Relaxed structures from a DFT study of these cases:
- tetrakis(dimethylamido)titanium adsorbed on a full inhibitor layer of acetic acid (bound by AcOH + OH* → C2H3O2* + H2O; 3.4 per nm²) on amorphous SiO2 with 4.1 OH per nm²
- the reaction [C2H3O2]* + Ti(NMe2)4 → NMe2* + [C2H3O2]Ti(NMe2)3 (Ti(NMe2)4 = tetrakis(dimethylamido)titanium) at a full inhibitor layer of acetic acid (bound by AcOH + OH* → C2H3O2* + H2O; 3.4 per nm²) on amorphous SiO2 with 4.1 OH per nm²
- the reaction O-H* + Ti(NMe2)4 → O-Ti(NMe2)3* + HNMe2 (Ti(NMe2)4 = tetrakis(dimethylamido)titanium) at a full inhibitor layer of acetic acid (bound by AcOH + OH* → C2H3O2* + H2O; 3.4 per nm²) on amorphous SiO2 with 4.1 OH per nm²
- tetrakis(dimethylamido)titanium adsorbed on a full inhibitor layer of acetic acid (bound by AcOH + OH* → C2H3O2* + H2O; 3.4 per nm²), less one molecule per cell, on amorphous SiO2 with 4.1 OH per nm²
- the reaction O-H* + Ti(NMe2)4 → O-Ti(NMe2)3* + HNMe2 (Ti(NMe2)4 = tetrakis(dimethylamido)titanium) at a full inhibitor layer of acetic acid (bound by AcOH + OH* → C2H3O2* + H2O; 3.4 per nm²), less one molecule per cell, on amorphous SiO2 with 4.1 OH per nm²
- the reaction [C2H3O2]* + Ti(NMe2)4 → NMe2* + [C2H3O2]Ti(NMe2)3 (Ti(NMe2)4 = tetrakis(dimethylamido)titanium) at a full inhibitor layer of acetic acid (bound by AcOH + OH* → C2H3O2* + H2O; 3.4 per nm²), less one molecule per cell, on amorphous SiO2 with 4.1 OH per nm²

They can include metastable forms and reference structures, such as a clean host or a free molecule. Learned potentials proposed many of the starting structures, and made any amorphous part.

A slab (C16H44N4O64Si29Ti), relaxed in r2SCAN+rVV10 with the first 34 atoms held:
158
Lattice="12.0481 0 0 -0.1842 12.0409 0 0 0 30" pbc="T T F"
H 6.495 8.504 6
H 1.397 2.37 6.221
H 5.891 4.253 6.189
H 11.44 11.547 6.236
O 0.269 11.591 6.618
O 0.771 2.226 6.933
O 8.161 3.645 7.092
H 10.633 4.226 7.212
Si 6.606 3.958 7.436
Si 6.571 8.685 7.449
Si 0.771 0.764 7.654
O 7.192 10.182 7.744
H 2.94 4.14 7.884
Si 9.444 3.98 8.027
O 5.941 2.668 8.148
O 7.549 7.546 8.092
O 5.076 8.57 8.086
O 2.237 0.405 8.21
O 6.488 5.182 8.481
O 9.145 0.083 8.704
O 11.695 0.874 8.784
O 9.067 5.368 8.81
O 3.884 10.753 8.875
O 9.703 2.679 8.951
Si 7.654 6.183 8.968
Si 7.948 10.878 9.001
Si 3.326 0.06 9.346
Si 10.2 1.178 9.301
Si 4.285 9.267 9.312
O 8.806 9.659 9.647
O 2.968 8.441 9.835
O 6.863 11.426 10.101
O 5.329 9.28 10.562
O 2.308 11.819 10.685
Si 3.002 4.299 9.326
O 3.011 5.893 9.468
O 4.472 1.163 9.663
Si 5.352 2.522 9.656
O 4.369 3.747 9.988
O 1.791 3.578 10.125
O 7.314 6.46 10.522
Si 2.845 7.023 10.581
O 6.539 2.665 10.759
O 10.338 1.103 10.905
Si 9.199 9.484 11.218
O 1.41 6.776 11.293
O 10.684 10.012 11.494
O 11.741 3.285 11.56
O 4.131 7.042 11.588
Si 1.312 3.314 11.654
O 9.006 7.973 11.745
Si 7.107 11.492 11.711
O 9.048 3.182 11.76
Si 10.462 2.371 11.921
Si 4.971 8.408 11.923
O 7.895 0.895 12.049
Si 7.599 2.477 11.961
Si 7.669 7.083 11.963
Si 2.001 0.291 12.131
O 8.194 10.386 12.095
O 1.966 1.921 12.205
O 0.319 11.813 12.345
O 6.407 7.959 12.524
O 1.764 4.568 12.604
Si 1.226 6.1 12.771
Si 11.416 10.609 12.804
O 5.881 11.27 12.751
O 4.005 9.26 12.897
O 7.973 5.932 13.045
O 2.741 11.615 13.254
O 10.751 1.821 13.403
O 7.044 2.872 13.442
O 11.759 6.056 13.375
O 0.218 9.356 13.363
O 1.963 7.232 13.689
O 10.38 11.258 13.886
H 5.567 4.797 14.047
Si 3.349 10.288 13.969
H 5.185 6.489 14.302
Si 1.147 8.478 14.358
Si 5.886 11.392 14.388
Si 10.254 0.715 14.466
Si 8.551 5.687 14.531
O 9.199 4.209 14.569
O 8.684 1.046 14.706
Si 7.341 1.931 14.743
O 6.11 0.895 14.808
C 5.202 5.512 14.788
Si 11.303 6.473 14.888
O 9.72 6.769 14.887
O 2.264 9.51 14.893
O 7.137 10.487 14.959
O 4.519 10.777 14.954
H 4.201 5.242 15.114
H 9.499 3.866 15.431
O 0.096 7.774 15.389
O 1.645 5.017 15.478
O 7.422 5.919 15.686
H 9.414 9.456 15.711
O 11.025 0.84 15.88
O 11.526 5.24 15.983
C 6.124 5.561 15.961
O 7.231 2.793 16.14
C 0.7 4.673 16.146
H 5.026 8.39 16.246
C 7.694 10.594 16.201
H 8.104 8.525 16.409
H 10.591 1.436 16.506
C 8.636 9.476 16.476
H 0.535 2.646 16.649
H 2.799 7.243 16.713
H -0.06 10.564 16.842
O 7.431 11.502 16.949
O 9.306 2.917 16.978
O 5.812 5.36 17.101
C 8.102 2.862 17.164
C 0.723 3.591 17.169
H 3.56 0.276 17.262
C 5.068 8.646 17.32
H 5.302 0.545 17.392
H 5.565 9.611 17.42
H 0.57 9.041 17.492
H 9.077 9.595 17.462
H 1.713 3.532 17.615
C 3.018 7.479 17.766
H 5.683 7.876 17.809
C 0.233 10.04 17.765
H -0.052 3.725 17.92
N 3.75 8.719 17.899
C 4.367 0.504 17.966
H 0.721 0.636 18.013
H 3.584 6.628 18.173
H 2.063 7.532 18.302
H 4.183 1.511 18.376
H 11.369 9.93 18.374
C 7.441 2.884 18.489
H 6.674 3.66 18.487
N 1.26 10.752 18.484
H 6.937 1.925 18.632
C 1.008 0.03 18.885
Ti 3.002 10.102 18.981
N 4.246 11.549 19.016
H 8.171 3.049 19.275
H 1.804 0.558 19.417
H 6.287 11.789 19.48
H -0.053 12.024 19.55
C 5.299 11.813 19.965
H 5.369 0.765 20.431
H 4.442 7.94 20.449
N 2.955 9.383 20.758
H 5.291 11.066 20.759
C 3.788 8.306 21.242
H 1.434 10.68 21.395
H 3.185 7.46 21.608
C 2.053 9.867 21.779
H 4.42 8.632 22.082
H 1.38 9.072 22.136
H 2.602 10.243 22.655

A slab (C16H44N4O64Si29Ti), relaxed in r2SCAN+rVV10 with the first 34 atoms held:
158
Lattice="12.0481 0 0 -0.1842 12.0409 0 0 0 30" pbc="T T F"
H 6.495 8.504 6
H 1.397 2.37 6.221
H 5.891 4.253 6.189
H 11.44 11.547 6.236
O 0.269 11.591 6.618
O 0.771 2.226 6.933
O 8.161 3.645 7.092
H 10.633 4.226 7.212
Si 6.606 3.958 7.436
Si 6.571 8.685 7.449
Si 0.771 0.764 7.654
O 7.192 10.182 7.744
H 2.94 4.14 7.884
Si 9.444 3.98 8.027
O 5.941 2.668 8.148
O 7.549 7.546 8.092
O 5.076 8.57 8.086
O 2.237 0.405 8.21
O 6.488 5.182 8.481
O 9.145 0.083 8.704
O 11.695 0.874 8.784
O 9.067 5.368 8.81
O 3.884 10.753 8.875
O 9.703 2.679 8.951
Si 7.654 6.183 8.968
Si 7.948 10.878 9.001
Si 3.326 0.06 9.346
Si 10.2 1.178 9.301
Si 4.285 9.267 9.312
O 8.806 9.659 9.647
O 2.968 8.441 9.835
O 6.863 11.426 10.101
O 5.329 9.28 10.562
O 2.308 11.819 10.685
Si 2.998 4.3 9.326
O 3 5.895 9.467
O 4.471 1.164 9.663
Si 5.349 2.524 9.655
O 4.365 3.748 9.989
O 1.785 3.58 10.127
O 7.315 6.459 10.523
Si 2.844 7.023 10.582
O 6.536 2.665 10.758
O 10.337 1.105 10.906
Si 9.203 9.487 11.22
O 1.411 6.782 11.304
O 10.684 10.02 11.505
O 11.738 3.286 11.565
O 4.136 7.035 11.581
Si 1.31 3.317 11.658
O 9.008 7.975 11.744
Si 7.107 11.492 11.71
O 9.043 3.188 11.756
Si 10.456 2.375 11.921
Si 4.972 8.403 11.92
Si 7.595 2.478 11.96
Si 7.672 7.084 11.965
Si 2.005 0.293 12.133
O 7.892 0.896 12.054
O 8.197 10.388 12.096
O 1.967 1.924 12.206
O 0.324 11.814 12.361
O 6.407 7.957 12.525
O 1.761 4.571 12.609
O 5.88 11.26 12.745
Si 1.227 6.106 12.782
Si 11.414 10.615 12.82
O 3.99 9.252 12.882
O 7.98 5.934 13.049
O 2.757 11.624 13.252
O 10.728 1.831 13.406
O 7.038 2.872 13.44
O 11.761 6.061 13.389
O 0.208 9.356 13.381
O 1.964 7.237 13.704
O 10.38 11.271 13.904
Si 3.352 10.285 13.956
H 5.603 4.781 14.105
H 5.094 6.435 14.392
Si 1.147 8.484 14.376
Si 5.89 11.38 14.383
Si 10.241 0.728 14.478
Si 8.546 5.72 14.545
O 9.167 4.231 14.618
O 8.668 1.044 14.732
Si 7.321 1.928 14.741
O 6.094 0.886 14.795
C 5.204 5.457 14.865
Si 11.303 6.486 14.9
O 9.723 6.797 14.884
O 2.264 9.527 14.893
O 4.532 10.742 14.945
O 7.149 10.485 14.955
H 4.235 5.107 15.214
O 0.102 7.781 15.41
H 9.46 3.905 15.487
O 1.616 4.976 15.497
O 7.416 6.005 15.685
H 9.375 9.484 15.785
O 11.017 0.885 15.886
O 11.504 5.257 16.003
C 6.156 5.566 16.01
O 7.193 2.793 16.132
C 0.669 4.674 16.182
H 3.223 7.273 16.23
C 7.61 10.573 16.239
H 10.574 1.475 16.511
H 8.091 8.528 16.497
C 8.592 9.498 16.546
H 5.23 8.641 16.567
H 11.715 10.268 16.654
H 0.56 2.662 16.777
H 3.11 11.418 16.972
O 7.235 11.435 16.994
O 9.232 2.897 17.054
C 8.026 2.799 17.193
O 5.902 5.348 17.16
C 0.679 3.639 17.255
C 3.076 7.282 17.322
H 0.789 11.466 17.313
H 4.766 0.164 17.535
H 2 7.215 17.508
H 9.019 9.649 17.533
C 0.084 10.679 17.588
H 3.194 0.972 17.742
H 3.557 6.373 17.711
C 5.031 8.638 17.654
H 1.646 3.648 17.752
C 3.521 12.037 17.776
H 11.405 8.113 17.916
N 3.621 8.478 17.922
H 11.913 3.781 17.961
H 5.621 7.818 18.087
H 5.393 9.583 18.064
H 11.293 11.158 18.119
N 0.717 9.662 18.389
H 6.808 1.724 18.513
C 7.31 2.695 18.486
H 6.54 3.467 18.522
C 11.832 8.634 18.788
Ti 2.554 9.654 18.986
N 3.357 11.386 19.056
H 8.002 2.789 19.317
H 0.274 7.888 19.419
H 10.988 9.053 19.36
H 5.199 0.238 20.004
C 4.115 0.094 20.143
H 3.665 1.095 20.228
H 3.999 7.37 20.493
N 2.601 8.897 20.737
H 3.781 11.611 21.087
C 3.354 7.788 21.266
H 1.135 10.304 21.27
H 2.692 6.988 21.634
C 1.699 9.475 21.709
H 3.984 8.095 22.114
H 0.972 8.736 22.08
H 2.241 9.866 22.583

A slab (C8H20O64Si29), relaxed in r2SCAN+rVV10 with the first 34 atoms held:
121
Lattice="12.0481 0 0 -0.1842 12.0409 0 0 0 27.5" pbc="T T F"
H 6.495 8.504 6
H 1.397 2.37 6.221
H 5.891 4.253 6.189
H 11.44 11.547 6.235
O 0.269 11.591 6.618
O 0.771 2.226 6.933
O 8.161 3.645 7.092
H 10.633 4.226 7.212
Si 6.606 3.958 7.436
Si 6.571 8.685 7.449
Si 0.771 0.764 7.654
O 7.192 10.182 7.743
H 2.94 4.14 7.884
Si 9.444 3.98 8.027
O 5.941 2.668 8.148
O 7.549 7.546 8.092
O 5.076 8.57 8.086
O 2.237 0.405 8.21
O 6.488 5.182 8.481
O 9.145 0.083 8.704
O 11.695 0.874 8.784
O 9.067 5.368 8.81
O 3.884 10.753 8.875
O 9.703 2.679 8.951
Si 7.654 6.183 8.968
Si 7.948 10.878 9
Si 3.326 0.06 9.347
Si 10.2 1.178 9.301
Si 4.285 9.267 9.312
O 8.806 9.659 9.647
O 2.968 8.441 9.835
O 6.863 11.426 10.101
O 5.329 9.28 10.562
O 2.308 11.819 10.685
Si 3 4.297 9.327
O 3.003 5.892 9.469
O 4.471 1.164 9.661
Si 5.351 2.522 9.656
O 4.369 3.748 9.987
O 1.79 3.573 10.126
O 7.314 6.46 10.522
Si 2.844 7.023 10.581
O 6.538 2.66 10.76
O 10.339 1.101 10.905
Si 9.201 9.483 11.218
O 1.41 6.78 11.298
O 10.686 10.01 11.492
O 11.741 3.28 11.567
O 4.134 7.039 11.584
Si 1.312 3.312 11.657
O 9.007 7.972 11.742
Si 7.106 11.489 11.712
O 9.047 3.18 11.756
Si 10.46 2.368 11.925
Si 4.971 8.406 11.92
Si 7.599 2.472 11.962
Si 7.669 7.084 11.962
Si 2.004 0.29 12.133
O 7.897 0.891 12.052
O 8.195 10.383 12.093
O 1.968 1.92 12.207
O 0.321 11.813 12.347
O 6.408 7.961 12.522
O 1.762 4.569 12.602
Si 1.226 6.102 12.775
Si 11.418 10.608 12.803
O 5.881 11.267 12.753
O 3.997 9.256 12.889
O 7.97 5.933 13.045
O 2.748 11.615 13.255
O 10.736 1.818 13.409
O 7.044 2.865 13.443
O 11.759 6.066 13.38
O 0.224 9.356 13.36
O 1.967 7.231 13.694
O 10.376 11.256 13.881
Si 3.353 10.284 13.966
H 5.61 4.806 14.068
H 5.15 6.485 14.29
Si 1.15 8.479 14.359
Si 5.891 11.38 14.393
Si 10.247 0.706 14.472
Si 8.554 5.698 14.53
O 9.202 4.221 14.568
O 8.678 1.039 14.73
Si 7.334 1.926 14.746
O 6.108 0.886 14.81
C 5.212 5.518 14.794
Si 11.302 6.488 14.892
O 9.72 6.787 14.877
O 2.267 9.512 14.895
O 7.153 10.48 14.947
O 4.529 10.751 14.956
H 4.22 5.217 15.123
H 9.502 3.877 15.429
O 0.099 7.787 15.398
O 1.622 4.996 15.471
O 7.433 5.937 15.69
H 9.451 9.573 15.713
O 11.027 0.822 15.883
O 11.51 5.253 15.987
C 6.121 5.643 15.973
O 7.213 2.812 16.129
C 0.675 4.665 16.143
C 7.647 10.573 16.22
H 8.223 8.543 16.42
H 10.612 1.438 16.501
C 8.68 9.533 16.485
H 0.617 2.627 16.647
O 9.28 2.914 16.993
O 7.262 11.413 16.993
O 5.789 5.551 17.119
C 8.073 2.897 17.162
C 0.691 3.585 17.17
H 9.114 9.681 17.47
H 1.648 3.603 17.688
H 11.906 3.67 17.864
H 6.722 3.872 18.439
C 7.389 3.006 18.473
H 6.768 2.119 18.619
H 8.116 3.104 19.273

A slab (C8H20O64Si29), relaxed in r2SCAN+rVV10 with the first 34 atoms held:
121
Lattice="12.0481 0 0 -0.1842 12.0409 0 0 0 27.5" pbc="T T F"
H 6.495 8.504 6
H 1.397 2.37 6.221
H 5.891 4.253 6.189
H 11.44 11.547 6.235
O 0.269 11.591 6.618
O 0.771 2.226 6.933
O 8.161 3.645 7.092
H 10.633 4.226 7.212
Si 6.606 3.958 7.436
Si 6.571 8.685 7.449
Si 0.771 0.764 7.654
O 7.192 10.182 7.743
H 2.94 4.14 7.884
Si 9.444 3.98 8.027
O 5.941 2.668 8.148
O 7.549 7.546 8.092
O 5.076 8.57 8.086
O 2.237 0.405 8.21
O 6.488 5.182 8.481
O 9.145 0.083 8.704
O 11.695 0.874 8.784
O 9.067 5.368 8.81
O 3.884 10.753 8.875
O 9.703 2.679 8.951
Si 7.654 6.183 8.968
Si 7.948 10.878 9
Si 3.326 0.06 9.347
Si 10.2 1.178 9.301
Si 4.285 9.267 9.312
O 8.806 9.659 9.647
O 2.968 8.441 9.835
O 6.863 11.426 10.101
O 5.329 9.28 10.562
O 2.308 11.819 10.685
Si 3.01 4.296 9.326
O 3.031 5.892 9.45
O 4.47 1.161 9.657
Si 5.353 2.515 9.655
O 4.374 3.742 9.99
O 1.797 3.601 10.145
O 7.313 6.453 10.524
Si 2.862 7.018 10.561
O 6.532 2.63 10.765
O 10.322 1.096 10.905
O 1.409 6.791 11.246
Si 9.198 9.48 11.22
O 11.719 3.278 11.523
O 10.673 10.019 11.52
O 4.138 7.028 11.577
O 9.022 3.179 11.745
Si 1.285 3.312 11.659
O 9.009 7.965 11.737
Si 7.099 11.476 11.713
Si 10.438 2.375 11.909
Si 4.972 8.399 11.917
Si 7.587 2.453 11.974
Si 7.673 7.077 11.964
Si 1.991 0.285 12.135
O 7.892 0.871 12.089
O 8.178 10.363 12.093
O 1.949 1.921 12.206
O 0.308 11.814 12.359
O 6.404 7.947 12.523
O 1.682 4.581 12.626
Si 1.158 6.126 12.703
O 5.862 11.23 12.733
Si 11.382 10.634 12.839
O 3.978 9.232 12.879
O 7.986 5.933 13.053
O 11.675 6.167 13.257
O 2.731 11.596 13.254
O 10.711 1.862 13.396
O 7.036 2.851 13.449
O 0.178 9.373 13.411
O 1.908 7.184 13.7
O 10.333 11.303 13.896
Si 3.341 10.263 13.96
H 5.598 4.742 14.116
H 5.111 6.422 14.263
Si 1.116 8.464 14.366
Si 5.893 11.34 14.374
Si 10.289 0.773 14.509
Si 8.51 5.698 14.56
O 9.091 4.203 14.69
O 6.144 0.839 14.78
Si 7.329 1.927 14.768
C 5.187 5.48 14.809
Si 11.294 6.453 14.823
O 8.727 1.125 14.853
O 9.716 6.737 14.933
O 2.264 9.469 14.887
O 7.166 10.444 14.915
O 4.526 10.722 14.943
H 4.203 5.167 15.148
O 0.08 7.738 15.4
H 9.206 3.879 15.618
O 11.773 5.09 15.597
O 7.374 6.042 15.681
H 9.467 9.647 15.74
O 11.209 0.861 15.816
C 6.093 5.657 15.983
O 7.039 2.814 16.118
H 11.427 1.722 16.212
C 7.587 10.52 16.216
H 8.294 8.54 16.428
C 8.688 9.557 16.497
C 11.667 4.546 16.835
O 11.905 3.378 16.988
O 7.087 11.283 17.001
O 5.78 5.533 17.132
C 7.766 3.003 17.238
O 8.922 3.37 17.185
H 9.089 9.733 17.491
H 10.246 5.858 17.702
C 11.253 5.492 17.915
H 11.921 6.354 17.937
H 6.659 1.71 18.472
C 6.998 2.748 18.48
H 6.114 3.387 18.476
H 11.251 4.981 18.873
H 7.613 2.946 19.352

A slab (C8H20O64Si29), relaxed in r2SCAN+rVV10 with the first 34 atoms held:
121
Lattice="12.0481 0 0 -0.1842 12.0409 0 0 0 27.5" pbc="T T F"
H 6.495 8.504 6
H 1.397 2.37 6.221
H 5.891 4.253 6.189
H 11.44 11.547 6.235
O 0.269 11.591 6.618
O 0.771 2.226 6.933
O 8.161 3.645 7.092
H 10.633 4.226 7.212
Si 6.606 3.958 7.436
Si 6.571 8.685 7.449
Si 0.771 0.764 7.654
O 7.192 10.182 7.743
H 2.94 4.14 7.884
Si 9.444 3.98 8.027
O 5.941 2.668 8.148
O 7.549 7.546 8.092
O 5.076 8.57 8.086
O 2.237 0.405 8.21
O 6.488 5.182 8.481
O 9.145 0.083 8.704
O 11.695 0.874 8.784
O 9.067 5.368 8.81
O 3.884 10.753 8.875
O 9.703 2.679 8.951
Si 7.654 6.183 8.968
Si 7.948 10.878 9
Si 3.326 0.06 9.347
Si 10.2 1.178 9.301
Si 4.285 9.267 9.312
O 8.806 9.659 9.647
O 2.968 8.441 9.835
O 6.863 11.426 10.101
O 5.329 9.28 10.562
O 2.308 11.819 10.685
Si 3.006 4.298 9.326
O 3.021 5.894 9.448
O 4.469 1.163 9.658
Si 5.351 2.518 9.657
O 4.371 3.745 9.986
O 1.794 3.604 10.148
O 7.311 6.459 10.517
Si 2.861 7.019 10.563
O 6.522 2.634 10.777
O 10.316 1.094 10.906
Si 9.201 9.486 11.217
O 1.409 6.795 11.252
O 11.712 3.272 11.517
O 10.677 10.029 11.514
O 4.141 7.024 11.572
Si 1.278 3.311 11.659
O 9.018 7.972 11.729
Si 7.099 11.479 11.713
O 9.013 3.181 11.752
Si 10.429 2.375 11.906
Si 4.982 8.387 11.918
Si 7.576 2.458 11.987
Si 7.686 7.076 11.953
Si 1.997 0.287 12.135
O 7.885 0.876 12.091
O 8.182 10.369 12.093
O 1.948 1.923 12.206
O 0.315 11.815 12.366
O 6.418 7.938 12.521
O 1.658 4.581 12.632
Si 1.147 6.128 12.706
O 5.866 11.232 12.74
Si 11.386 10.635 12.835
O 3.987 9.226 12.878
O 8.056 5.914 13.003
O 11.661 6.185 13.259
O 2.741 11.595 13.252
O 10.702 1.871 13.399
O 0.175 9.372 13.411
O 7.037 2.849 13.471
O 1.899 7.18 13.708
O 10.339 11.304 13.893
Si 3.347 10.257 13.953
Si 1.112 8.464 14.366
Si 5.893 11.34 14.378
Si 10.288 0.773 14.505
Si 8.493 5.726 14.539
O 6.144 0.835 14.802
O 8.723 1.097 14.848
Si 7.333 1.922 14.782
O 9.009 4.228 14.766
Si 11.287 6.46 14.829
O 2.264 9.469 14.883
O 7.175 10.447 14.92
O 4.53 10.71 14.946
O 9.706 6.744 14.953
O 7.136 6.208 15.365
O 0.075 7.743 15.408
O 11.764 5.087 15.583
H 9.199 3.894 15.677
O 11.209 0.857 15.814
H 9.624 10.069 15.97
H 8.618 8.65 16.065
H 11.43 1.718 16.207
O 7.096 2.755 16.185
C 7.571 10.502 16.224
C 8.76 9.644 16.486
H 4.891 6.187 16.704
C 7.01 6.217 16.707
H 5.586 7.794 16.744
C 11.723 4.536 16.824
O -0.025 3.38 16.961
O 6.997 11.185 17.035
O 9.093 3.091 17.142
C 5.697 6.782 17.138
C 7.922 2.799 17.253
O 7.88 5.808 17.439
H 8.957 9.595 17.553
H 10.215 5.67 17.773
C 11.278 5.453 17.915
H 11.823 6.397 17.87
H 5.625 6.789 18.221
H 6.993 1.392 18.496
C 7.244 2.456 18.529
H 6.307 3.007 18.609
H 11.415 4.973 18.879
H 7.895 2.667 19.372

A slab (C16H44N4O64Si29Ti), relaxed in r2SCAN+rVV10 with the first 34 atoms held:
158
Lattice="12.0481 0 0 -0.1842 12.0409 0 0 0 30" pbc="T T F"
H 6.495 8.504 6
H 1.397 2.37 6.221
H 5.891 4.253 6.189
H 11.44 11.547 6.235
O 0.269 11.591 6.618
O 0.771 2.226 6.933
O 8.161 3.645 7.092
H 10.633 4.226 7.212
Si 6.606 3.958 7.436
Si 6.571 8.685 7.449
Si 0.771 0.764 7.654
O 7.192 10.182 7.744
H 2.94 4.14 7.884
Si 9.444 3.98 8.027
O 5.941 2.668 8.148
O 7.549 7.546 8.092
O 5.076 8.57 8.086
O 2.237 0.405 8.21
O 6.488 5.182 8.481
O 9.145 0.083 8.704
O 11.695 0.874 8.784
O 9.067 5.368 8.81
O 3.884 10.753 8.875
O 9.703 2.679 8.951
Si 7.654 6.183 8.968
Si 7.948 10.878 9.001
Si 3.326 0.06 9.346
Si 10.2 1.178 9.301
Si 4.285 9.267 9.312
O 8.806 9.659 9.647
O 2.968 8.441 9.835
O 6.863 11.426 10.101
O 5.329 9.28 10.562
O 2.308 11.819 10.685
Si 3.01 4.298 9.324
O 3.031 5.893 9.461
O 4.473 1.158 9.658
Si 5.354 2.512 9.657
O 4.368 3.736 9.994
O 1.78 3.611 10.121
O 7.297 6.465 10.515
Si 2.851 7.022 10.567
O 6.532 2.622 10.772
O 10.321 1.093 10.907
O 1.393 6.802 11.248
Si 9.187 9.485 11.227
O 11.714 3.273 11.524
Si 1.279 3.315 11.635
O 4.122 7.037 11.591
O 10.643 10.053 11.555
O 9.004 7.963 11.737
Si 7.089 11.474 11.713
O 9.027 3.169 11.759
Si 10.442 2.359 11.928
Si 4.963 8.407 11.919
Si 7.593 2.442 11.977
Si 7.659 7.083 11.952
Si 1.982 0.293 12.126
O 7.895 0.86 12.1
O 8.147 10.344 12.1
O 1.961 1.928 12.161
O 0.295 11.842 12.352
O 6.395 7.949 12.527
O 1.687 4.586 12.599
Si 1.149 6.122 12.701
O 5.844 11.238 12.727
O 3.973 9.246 12.88
Si 11.366 10.677 12.866
O 7.96 5.911 13.016
O 11.669 6.117 13.276
O 2.718 11.609 13.255
O 10.722 1.872 13.42
O 0.183 9.403 13.393
O 7.048 2.836 13.457
O 1.886 7.188 13.698
Si 3.329 10.278 13.957
O 10.366 11.347 13.961
H 5.633 4.705 14.056
H 5.019 6.347 14.151
Si 1.102 8.482 14.345
H 2.442 2.731 14.397
Si 5.893 11.32 14.367
Si 8.461 5.731 14.535
Si 10.37 0.834 14.62
O 9.037 4.242 14.74
C 5.158 5.427 14.722
O 6.211 0.804 14.801
Si 7.362 1.926 14.78
Si 11.241 6.487 14.807
O 8.777 1.178 14.939
H 0.754 2.974 14.9
O 9.662 6.79 14.865
O 2.26 9.469 14.883
O 7.14 10.371 14.888
O 4.511 10.74 14.944
H 4.193 5.053 15.054
C 1.787 2.944 15.249
O 0.042 7.763 15.364
H 3.836 1.287 15.58
H 2.05 3.959 15.602
O 7.304 6.114 15.625
H 9.132 3.955 15.677
O 11.638 5.172 15.708
H 9.336 9.421 15.778
O 11.248 1.019 15.908
C 6.023 5.706 15.907
O 6.95 2.836 16.096
C 7.471 10.356 16.212
N 1.968 1.954 16.278
H 8.096 8.354 16.414
C 3.375 1.707 16.483
C 8.53 9.353 16.509
H 3.919 2.641 16.71
H 11.171 10.753 16.68
H 0.496 9.644 16.811
C 11.518 4.838 17.007
O 6.929 11.077 17.011
O 5.681 5.639 17.053
H 3.543 1.01 17.304
C 7.549 3.123 17.254
O 8.7 3.523 17.295
C -0.09 10.399 17.343
Ti 0.554 1.281 17.399
O 11.802 3.721 17.362
H 8.902 9.493 17.52
H 9.478 11.931 17.588
H 9.966 6.126 17.662
H 2.54 10.356 17.657
H 10.17 2.14 17.794
H 11.579 6.832 17.779
N 0.764 11.483 17.774
C 11.008 5.911 17.916
H 2.305 3.613 18.147
H 11.49 9.88 18.198
H 5.772 3.541 18.299
C 6.666 2.929 18.432
C 1.961 10.944 18.383
N 10.572 1.537 18.506
H 6.344 1.885 18.462
C 9.73 0.339 18.574
H 2.595 11.741 18.764
H 8.715 0.57 18.92
H 11.06 5.578 18.949
N 1.477 1.897 19.024
C 2.202 3.141 19.123
H 1.713 10.273 19.221
H 7.18 3.206 19.347
H 9.992 11.662 19.265
H 3.211 2.987 19.542
H 11.207 3.11 19.737
C 10.512 2.274 19.771
H 1.695 3.856 19.795
H 9.499 2.645 19.963
H 0.813 0.361 20.29
C 1.403 1.278 20.326
H 10.796 1.613 20.588
H 2.407 1.018 20.7
H 0.961 1.946 21.082
